Relaxed point defects in FeBAl7As9O36 (C2)

Each is one defect in a periodic cell, named by the atoms that it adds and removes. Nearby atoms may have rearranged, and its site needn't be the most stable one. Unless it was free, the lattice is the bulk crystal's, which may come from another functional.

One O vacancy (Al14As18B2Fe2O71, net moment 10 μB), relaxed in r2SCAN+U:
107
Lattice="4.3241 7.5125 -0.0028 8.641 15.025 11.1444 21.6205 7.5125 -0.014" pbc="T T T"
Al 4.304 4.858 0.021
Al 12.939 4.851 0.021
B 8.598 7.427 0.038
Fe 12.924 9.778 0.029
O 9.716 6.541 0.443
O 1.358 1.247 0.504
B 17.064 7.021 0.52
O 14.32 8.67 0.604
O 22.612 13.911 0.626
O 5.575 3.854 0.687
O 18.489 11.351 0.713
O 3.635 5.923 1.241
O 12.242 5.891 1.231
O 8.267 8.286 1.201
O 16.823 8.107 1.352
O 21.103 10.864 1.387
O 12.464 10.843 1.482
As 10.778 6.485 1.763
As 6.774 8.89 1.752
As 15.348 8.829 1.905
As 19.637 11.435 1.927
As 23.83 13.984 1.861
As 10.975 11.455 1.964
O 7.016 10.46 2.31
O 6.897 5.517 2.441
O 11.108 7.991 2.406
O 15.633 10.407 2.365
O 19.853 13.041 2.393
O 24.075 15.535 2.396
O 14.537 12.97 2.97
O 6.185 8.073 3.099
O 23.285 12.997 3.092
O 19.1 15.541 3.243
O 10.361 10.584 3.258
O 19.041 10.606 3.261
Al 14.932 11.411 3.678
Al 27.959 18.875 3.657
Al 6.272 6.471 3.76
Al 10.554 8.93 3.77
Al 19.275 13.894 3.806
Al 23.553 16.469 3.788
O 26.439 18.25 4.246
O 9.022 8.302 4.309
O 13.451 10.74 4.336
O 9.069 13.336 4.291
O 17.735 13.315 4.342
O 22.023 15.81 4.311
O 16.039 11.398 5.046
O 7.421 11.381 5.057
O 20.385 13.815 5.146
O 16.008 16.344 5.102
O 24.696 16.37 5.096
O 11.636 13.895 5.163
As 8.641 12.386 5.613
As 17.282 12.354 5.641
As 21.637 14.822 5.615
As 12.923 14.857 5.614
As 17.256 17.324 5.633
As 25.945 17.373 5.59
O 5.562 8.865 6.132
O 14.191 13.857 6.053
O 27.249 21.393 6.079
O 9.896 11.437 6.186
O 18.47 16.302 6.179
O 22.859 18.932 6.217
O 25.501 18.416 6.817
O 8.22 13.386 6.886
O 16.801 13.351 6.904
O 12.537 15.831 6.92
O 21.164 15.797 6.893
O 16.784 18.287 6.921
Al 15.258 13.957 7.433
Al 19.656 16.444 7.453
Al 11.007 16.483 7.467
Al 28.346 21.599 7.456
Al 15.288 18.936 7.581
Al 24.007 18.94 7.582
O 19.848 18.109 7.929
O 11.239 18.134 7.968
O 28.423 23.227 7.997
O 15.343 15.576 8.063
O 11.375 13 8.249
O 24.348 20.597 8.187
O 10.453 15.529 8.819
O 19.01 20.543 8.792
O 27.754 20.621 8.793
O 14.57 17.972 8.893
O 23.386 18.087 8.936
O 23.535 23.095 8.921
As 19.238 18.958 9.241
As 32.223 26.531 9.235
As 27.493 23.906 9.332
As 10.765 14.016 9.445
As 14.725 16.378 9.4
As 23.737 21.522 9.429
O 17.759 18.338 9.729
O 30.717 25.957 9.675
O 13.623 20.914 9.941
O 13.254 15.773 9.978
O 22.275 20.966 9.981
O 20.33 18.846 10.509
O 11.668 18.88 10.543
O 28.721 23.736 10.603
O 24.849 21.498 10.745
O 20.15 23.736 10.657
O 16.13 21.567 10.784
Fe 30.131 24.775 11.026
